Relaxed point defects in C9S2H32 (P1)

Each is one defect in a periodic cell, named by the atoms that it adds and removes. Nearby atoms may have rearranged, and its site needn't be the most stable one. Unless it was free, the lattice is the bulk crystal's, which may come from another functional.

B in place of one C atom (BC26H96S6, charge -1), loosely relaxed in r2SCAN+rVV10:
129
Lattice="4.1102 -10.5746 -0.1089 5.1806 -2.8334 -10.121 12.0117 -0.1157 0.1758" pbc="T T T"
H 10.08 -6.678 -10.065
C 13.165 -2.976 -10.003
H 7.843 -8.492 -9.58
H 11.776 -10.294 -9.504
H 15.92 -8.599 -9.47
H 11.93 -8.515 -9.531
H 15.882 -10.384 -9.361
H 7.898 -10.277 -9.446
H 13.378 -9.528 -9.331
H 9.381 -9.337 -9.271
S 8.228 -3.935 -9.287
H 17.425 -9.512 -9.205
S 12.404 -4.07 -9.212
C 12.316 -9.438 -9.094
C 8.308 -9.338 -9.072
C 16.357 -9.475 -8.987
S 16.498 -4.201 -9.035
H 12.183 -9.408 -8.012
H 8.128 -9.26 -7.999
H 16.204 -9.408 -7.909
H 10.171 -11.3 -7.711
H 6.139 -7.454 -7.672
H 10.062 -7.431 -7.668
H 14.117 -11.413 -7.645
H 18.101 -11.448 -7.599
H 14.043 -7.465 -7.598
H 6.127 -5.675 -7.569
H 10.168 -5.658 -7.482
H 7.669 -12.05 -7.384
H 7.661 -6.577 -7.41
H 14.234 -5.698 -7.403
H 15.646 -6.757 -7.283
H 11.636 -6.662 -7.35
H 6.072 -2.463 -7.256
H 11.683 -12.089 -7.212
H 15.693 -12.115 -7.208
C 6.592 -6.587 -7.189
H 10.148 -2.584 -7.219
C 10.6 -12.074 -7.072
C 14.581 -6.677 -7.067
C 10.565 -6.617 -7.144
H 14.131 -2.617 -7.146
C 14.617 -12.17 -7.039
C 18.612 -12.2 -6.995
H 6.442 -6.655 -6.111
H 10.392 -6.718 -6.071
H 14.399 -11.999 -5.984
H 10.366 -11.866 -6.027
H 14.408 -6.781 -5.995
H 18.429 -12.003 -5.937
H 8.227 -10.142 -5.654
H 12.216 -10.162 -5.618
H 4.176 -3.453 -5.629
H 16.224 -10.203 -5.475
H 5.752 -9.22 -5.463
H 8.232 -8.362 -5.525
H 12.257 -8.384 -5.461
H 12.19 -3.501 -5.497
H 8.193 -3.407 -5.511
H 9.752 -9.274 -5.367
H 16.241 -8.422 -5.367
H 13.763 -9.325 -5.341
H 4.27 -5.201 -5.314
H 8.277 -5.173 -5.29
C 8.682 -9.285 -5.156
H 12.232 -5.264 -5.233
C 12.696 -9.321 -5.115
H 5.701 -4.175 -5.076
C 16.708 -9.342 -5.011
H 13.702 -4.291 -4.997
C 4.614 -4.219 -4.989
H 9.727 -4.172 -5.032
C 12.616 -4.302 -4.892
C 8.642 -4.212 -4.926
H 8.513 -9.364 -4.081
H 12.548 -9.416 -4.038
H 4.32 -4.054 -3.951
H 16.605 -9.41 -3.927
H 8.372 -4.095 -3.876
H 12.347 -4.152 -3.846
H 6.407 -10.984 -3.691
H 10.417 -11.011 -3.58
H 6.267 -2.214 -3.598
H 14.395 -11.078 -3.511
H 10.234 -2.287 -3.486
H 14.277 -2.305 -3.534
H 6.324 -6.016 -3.438
H 6.423 -7.793 -3.284
H 10.333 -6.153 -3.33
H 14.235 -6.155 -3.347
H 3.771 -1.353 -3.256
H 11.789 -1.434 -3.272
H 10.396 -7.931 -3.198
H 14.391 -7.929 -3.175
H 7.795 -1.378 -3.216
C 2.684 -1.34 -3.167
C 6.714 -1.367 -3.074
H 7.873 -6.79 -3.022
C 10.726 -1.428 -3.027
H 11.858 -6.965 -2.894
H 15.798 -6.891 -2.89
C 6.79 -6.842 -2.898
C 10.773 -6.993 -2.79
C 14.714 -6.962 -2.79
H 2.392 -1.399 -2.119
H 6.482 -1.436 -2.011
H 10.609 -1.466 -1.944
H 6.538 -6.776 -1.839
H 10.508 -6.919 -1.734
H 14.452 -6.89 -1.734
H 8.526 -3.174 -1.481
H 12.496 -3.25 -1.454
H 4.468 -3.134 -1.513
H 10.066 -4.05 -1.359
H 12.519 -5.031 -1.297
H 4.527 -4.909 -1.321
H 8.525 -4.949 -1.274
H 14.048 -4.119 -1.338
H 6.034 -3.958 -1.315
S 4.589 -9.315 -1.055
C 13.009 -4.101 -1.005
C 4.983 -3.963 -1.025
C 9.033 -4.019 -1.012
S 8.725 -9.55 -0.877
S 12.862 -9.637 -0.789
C 3.851 -0.044 0.047
B 16.029 -10.686 0.052
H 12.966 -3.986 0.079
H 9.022 -3.88 0.069

B in place of one C atom (BC26H96S6, charge +1), relaxed in r2SCAN+rVV10:
129
Lattice="4.1102 -10.5746 -0.1089 5.1806 -2.8334 -10.121 12.0117 -0.1157 0.1758" pbc="T T T"
H 10.079 -6.676 -10.054
H 14.184 -6.711 -10.046
C 12.694 -3.069 -9.957
B 6.575 -3.172 -9.908
H 7.885 -8.523 -9.62
H 7.86 -10.302 -9.466
H 11.928 -8.57 -9.536
H 15.889 -8.533 -9.466
S 16.912 -3.703 -9.46
H 11.84 -10.343 -9.383
S 8.234 -3.806 -9.433
H 15.859 -10.31 -9.29
H 13.423 -9.507 -9.312
H 9.398 -9.413 -9.322
H 17.401 -9.431 -9.178
C 8.327 -9.381 -9.11
C 12.365 -9.444 -9.051
S 12.118 -4.252 -9.143
C 16.334 -9.387 -8.953
H 12.261 -9.354 -7.968
H 8.166 -9.292 -8.034
H 16.187 -9.286 -7.877
H 6.043 -7.208 -7.877
H 14.06 -11.468 -7.72
H 18.107 -11.526 -7.714
H 10.131 -11.386 -7.695
H 9.975 -7.389 -7.675
H 14.038 -7.356 -7.663
H 7.614 -6.42 -7.589
H 6.107 -5.443 -7.595
H 7.676 -12.07 -7.405
H 11.573 -6.669 -7.353
H 15.646 -6.657 -7.356
H 10.121 -5.628 -7.388
H 14.215 -5.594 -7.411
H 15.65 -12.131 -7.255
C 6.551 -6.409 -7.336
H 11.705 -12.058 -7.186
H 14.163 -2.691 -7.225
H 10.12 -2.632 -7.199
C 18.609 -12.259 -7.08
C 14.573 -12.194 -7.085
C 10.508 -6.615 -7.12
C 14.583 -6.581 -7.122
H 6.132 -2.518 -7.063
C 10.626 -12.082 -7.015
H 6.43 -6.564 -6.263
H 10.359 -6.766 -6.05
H 18.37 -12.056 -6.035
H 14.353 -11.973 -6.04
H 10.421 -11.791 -5.985
H 14.433 -6.715 -6.05
H 8.217 -10.1 -5.704
H 16.253 -10.18 -5.564
H 12.234 -10.122 -5.615
H 8.231 -8.318 -5.558
H 5.779 -9.198 -5.505
H 12.269 -8.342 -5.465
H 4.197 -3.459 -5.539
H 8.17 -3.47 -5.464
H 12.193 -3.508 -5.469
H 13.781 -9.276 -5.357
H 9.752 -9.236 -5.426
H 16.265 -8.398 -5.423
H 4.261 -5.224 -5.286
C 8.683 -9.247 -5.207
H 12.245 -5.274 -5.213
H 8.261 -5.238 -5.228
C 12.716 -9.276 -5.121
C 16.728 -9.325 -5.079
H 5.71 -4.229 -4.994
H 9.704 -4.226 -4.96
C 4.621 -4.259 -4.927
C 8.617 -4.27 -4.87
C 12.615 -4.31 -4.86
H 13.703 -4.291 -4.94
H 8.525 -9.337 -4.13
H 12.577 -9.368 -4.043
H 16.599 -9.411 -3.999
H 4.314 -4.121 -3.888
H 12.322 -4.166 -3.819
H 8.329 -4.142 -3.824
H 6.419 -10.964 -3.711
H 14.299 -2.275 -3.651
H 6.208 -2.203 -3.673
H 10.365 -11.002 -3.608
H 14.416 -10.995 -3.53
H 10.252 -2.203 -3.502
H 6.311 -6.261 -3.297
H 10.282 -6.162 -3.33
H 3.793 -1.348 -3.335
H 10.397 -7.934 -3.191
H 14.308 -6.274 -3.239
H 7.734 -1.382 -3.247
H 11.79 -1.368 -3.168
C 2.705 -1.34 -3.241
H 6.42 -8.029 -3.128
H 14.426 -8.046 -3.078
C 6.65 -1.373 -3.12
C 10.711 -1.345 -3.008
H 11.827 -6.927 -2.879
H 7.851 -7.004 -2.816
C 10.742 -6.983 -2.778
H 15.848 -7.026 -2.759
C 6.764 -7.074 -2.724
C 14.762 -7.09 -2.673
H 2.416 -1.488 -2.199
H 6.405 -1.485 -2.063
H 10.496 -1.396 -1.939
H 6.471 -6.974 -1.677
H 10.472 -6.897 -1.722
H 14.473 -7.006 -1.624
H 12.511 -3.252 -1.466
H 4.476 -3.108 -1.51
H 8.514 -3.142 -1.473
H 10.053 -4.028 -1.361
H 12.558 -5.023 -1.276
H 4.494 -4.879 -1.32
H 8.509 -4.915 -1.285
H 14.076 -4.098 -1.328
H 6.024 -3.961 -1.315
S 8.815 -9.418 -1.027
C 13.037 -4.084 -0.995
C 9.021 -3.991 -1.01
C 4.974 -3.946 -1.018
S 4.672 -9.658 -0.783
S 12.146 -9.614 -0.782
C 8.029 -10.441 -0.252
H 12.994 -3.976 0.091

B in place of one C atom (BC26H96S6, atomic moments summing to 0.6 μB), loosely relaxed in r2SCAN+rVV10:
129
Lattice="4.1102 -10.5746 -0.1089 5.1806 -2.8334 -10.121 12.0117 -0.1157 0.1758" pbc="T T T"
H 10.037 -6.639 -10.057
H 14.209 -6.62 -10.031
B 6.183 -3.211 -9.934
C 13.231 -3.035 -9.949
H 7.891 -8.599 -9.626
H 15.921 -8.712 -9.515
H 15.918 -10.495 -9.391
H 7.961 -10.375 -9.436
H 9.456 -9.411 -9.381
H 11.988 -8.365 -9.447
S 7.81 -4.06 -9.389
H 11.784 -10.131 -9.29
H 13.417 -9.414 -9.272
H 17.444 -9.591 -9.244
S 16.672 -3.998 -9.247
S 12.188 -3.922 -9.241
C 8.396 -9.424 -9.121
C 16.375 -9.574 -9.024
C 12.376 -9.27 -8.976
H 8.279 -9.317 -8.042
H 16.221 -9.502 -7.946
H 12.312 -9.172 -7.891
H 14.083 -11.374 -7.661
H 10.124 -11.292 -7.661
H 6.027 -7.5 -7.679
H 9.969 -7.36 -7.71
H 14.018 -7.389 -7.656
H 18.097 -11.506 -7.63
H 5.968 -5.72 -7.541
H 9.979 -5.587 -7.488
H 14.137 -5.618 -7.456
H 7.667 -12.103 -7.406
H 7.53 -6.576 -7.433
H 15.606 -6.622 -7.411
H 11.508 -6.508 -7.435
H 11.682 -12.058 -7.261
H 15.607 -12.149 -7.167
C 6.468 -6.628 -7.193
C 10.445 -6.529 -7.188
H 10.02 -2.553 -7.235
C 14.548 -6.582 -7.149
H 14.109 -2.661 -7.099
H 6.062 -2.429 -7.061
C 14.524 -12.156 -7.04
C 18.612 -12.237 -7.005
C 10.619 -12.021 -7.017
H 6.336 -6.709 -6.113
H 10.319 -6.659 -6.112
H 14.429 -6.695 -6.07
H 14.274 -11.976 -5.993
H 18.451 -11.995 -5.954
H 10.493 -11.73 -5.973
H 8.224 -10.105 -5.697
H 12.248 -10.08 -5.579
H 8.189 -8.323 -5.572
H 4.134 -3.473 -5.588
H 16.229 -10.208 -5.522
H 12.181 -3.567 -5.464
H 8.174 -3.367 -5.47
H 9.726 -9.201 -5.386
H 16.254 -8.426 -5.404
H 12.271 -8.303 -5.4
H 17.775 -9.347 -5.332
H 13.789 -9.229 -5.32
H 4.285 -5.226 -5.3
H 8.208 -5.141 -5.288
C 8.652 -9.236 -5.194
H 12.194 -5.332 -5.21
C 16.719 -9.351 -5.058
C 12.727 -9.24 -5.074
H 5.699 -4.165 -5.097
H 13.682 -4.388 -4.974
C 4.617 -4.239 -4.978
H 9.688 -4.188 -5.022
C 12.597 -4.379 -4.865
C 8.603 -4.198 -4.907
H 8.47 -9.317 -4.121
H 16.617 -9.424 -3.974
H 12.596 -9.347 -3.996
H 4.353 -4.09 -3.929
H 8.345 -4.095 -3.852
H 12.333 -4.23 -3.817
H 6.372 -11.118 -3.743
H 14.302 -2.429 -3.682
H 14.491 -11.099 -3.566
H 10.39 -10.924 -3.629
H 6.264 -2.133 -3.569
H 10.276 -2.304 -3.481
H 11.866 -1.503 -3.52
H 3.793 -1.439 -3.464
H 6.381 -5.886 -3.415
H 6.356 -7.664 -3.329
H 14.356 -6.266 -3.258
H 10.341 -6.2 -3.306
C 2.715 -1.478 -3.3
H 10.351 -7.977 -3.142
H 14.494 -8.034 -3.081
C 10.852 -1.45 -3.122
C 6.665 -1.258 -3.055
H 7.754 -1.263 -3.125
H 7.862 -6.778 -2.983
H 3.888 -6.88 -2.923
C 6.776 -6.757 -2.889
H 11.829 -7.044 -2.808
C 14.813 -7.071 -2.68
C 10.74 -7.042 -2.737
H 2.507 -1.621 -2.239
H 10.884 -1.467 -2.032
H 6.361 -1.286 -2.008
H 6.498 -6.691 -1.835
H 10.443 -6.944 -1.691
H 14.505 -6.985 -1.637
H 4.486 -3.057 -1.508
H 8.548 -3.053 -1.459
H 4.528 -4.834 -1.351
H 12.536 -3.299 -1.416
H 12.506 -5.081 -1.323
H 8.521 -4.827 -1.266
H 14.06 -4.21 -1.273
H 10.076 -3.958 -1.342
H 6.039 -3.892 -1.27
S 7.499 -9.54 -0.968
C 13.011 -4.177 -0.976
C 4.978 -3.898 -1.017
C 9.043 -3.907 -0.995
S 5.295 -9.5 -0.932
S 13.204 -9.887 -0.653
C 3.735 -0.244 0.02
H 12.935 -4.118 0.111

B in place of one C atom (BC26H96S6, charge +2, atomic moments summing to 0.7 μB), loosely relaxed in r2SCAN+rVV10:
129
Lattice="4.1102 -10.5746 -0.1089 5.1806 -2.8334 -10.121 12.0117 -0.1157 0.1758" pbc="T T T"
H 9.958 -6.752 -10.042
H 18.093 -6.592 -9.976
B 6.87 -3.115 -9.995
C 12.64 -3.102 -9.998
S 17.156 -3.65 -9.667
H 7.925 -8.678 -9.636
H 7.895 -10.453 -9.523
H 11.866 -8.676 -9.504
H 15.917 -8.528 -9.496
S 8.506 -3.653 -9.469
H 9.454 -9.562 -9.444
H 11.971 -10.45 -9.337
H 13.456 -9.451 -9.288
H 15.853 -10.293 -9.22
C 8.395 -9.546 -9.171
H 17.422 -9.448 -9.218
S 12.038 -4.263 -9.186
C 12.399 -9.495 -9.016
C 16.365 -9.364 -8.955
H 8.297 -9.486 -8.086
H 18.122 -11.723 -7.853
H 10.079 -11.641 -7.895
H 12.296 -9.409 -7.933
H 16.262 -9.203 -7.881
H 6.017 -7.082 -7.898
H 14.018 -11.577 -7.776
H 13.981 -7.255 -7.689
H 7.602 -6.283 -7.704
H 9.943 -7.382 -7.616
H 7.708 -12.173 -7.474
H 6.083 -5.326 -7.546
H 15.606 -6.606 -7.36
C 6.562 -6.297 -7.37
H 14.197 -5.508 -7.352
H 11.671 -12.188 -7.277
H 15.637 -12.131 -7.267
H 11.545 -6.653 -7.33
H 10.082 -5.623 -7.304
H 14.24 -2.865 -7.276
C 18.64 -12.407 -7.178
C 10.589 -12.252 -7.146
C 14.566 -12.209 -7.072
C 10.486 -6.611 -7.067
C 14.545 -6.517 -7.116
H 6.149 -2.721 -7.085
H 10.143 -2.679 -7.05
H 6.528 -6.491 -6.297
H 10.331 -11.87 -6.157
H 18.37 -12.167 -6.148
H 14.352 -11.868 -6.058
H 10.371 -6.779 -5.995
H 14.399 -6.697 -6.049
H 8.197 -10.176 -5.689
H 12.22 -10.175 -5.604
H 8.209 -8.388 -5.648
H 16.273 -10.177 -5.529
H 9.736 -9.291 -5.486
H 5.782 -9.157 -5.479
H 12.239 -8.389 -5.494
H 16.251 -8.39 -5.456
H 4.207 -3.505 -5.466
H 13.758 -9.306 -5.359
H 8.144 -3.464 -5.409
H 12.236 -3.418 -5.42
C 8.67 -9.294 -5.251
H 4.23 -5.274 -5.234
H 8.302 -5.229 -5.177
H 12.237 -5.191 -5.204
C 12.691 -9.313 -5.129
C 16.727 -9.295 -5.073
C 4.597 -4.32 -4.85
H 5.689 -4.309 -4.875
H 9.694 -4.161 -4.864
H 13.705 -4.251 -4.844
C 8.607 -4.248 -4.806
C 12.613 -4.245 -4.813
H 8.531 -9.321 -4.168
H 12.547 -9.381 -4.048
H 16.579 -9.337 -3.991
H 4.255 -4.188 -3.821
H 8.283 -4.136 -3.769
H 12.274 -4.123 -3.782
H 6.163 -2.205 -3.781
H 10.338 -11.009 -3.667
H 14.253 -2.102 -3.675
H 6.407 -10.821 -3.584
H 10.293 -2.039 -3.511
H 14.433 -10.841 -3.423
H 10.33 -6.049 -3.36
H 10.457 -7.822 -3.264
H 6.218 -6.44 -3.282
H 7.694 -1.413 -3.325
H 3.763 -1.25 -3.287
H 14.351 -6.37 -3.241
C 6.61 -1.394 -3.203
C 2.676 -1.231 -3.194
H 6.51 -8.173 -3.035
H 14.414 -8.135 -3.026
H 11.884 -6.814 -2.939
C 10.662 -1.216 -2.898
H 11.754 -1.246 -2.894
C 10.8 -6.879 -2.829
C 6.745 -7.171 -2.664
H 7.82 -6.993 -2.748
C 14.735 -7.176 -2.612
H 15.826 -7.126 -2.605
H 2.39 -1.485 -2.169
H 6.358 -1.536 -2.15
H 10.264 -1.342 -1.887
H 10.538 -6.811 -1.769
H 14.351 -7.053 -1.596
H 6.433 -7.044 -1.624
H 10.004 -4.028 -1.463
H 12.441 -3.159 -1.489
H 4.461 -3.123 -1.498
H 8.463 -3.135 -1.483
H 4.422 -4.896 -1.365
H 8.47 -4.893 -1.207
H 12.53 -4.896 -1.157
H 5.973 -4.022 -1.246
H 14.029 -3.937 -1.245
S 9.084 -9.258 -1.089
C 4.909 -3.988 -1.003
C 9.007 -3.961 -1.022
S 4.801 -9.688 -0.894
C 12.983 -3.928 -0.933
S 12.079 -9.642 -0.832
C 8.307 -10.28 -0.311
H 9.086 -3.799 0.056
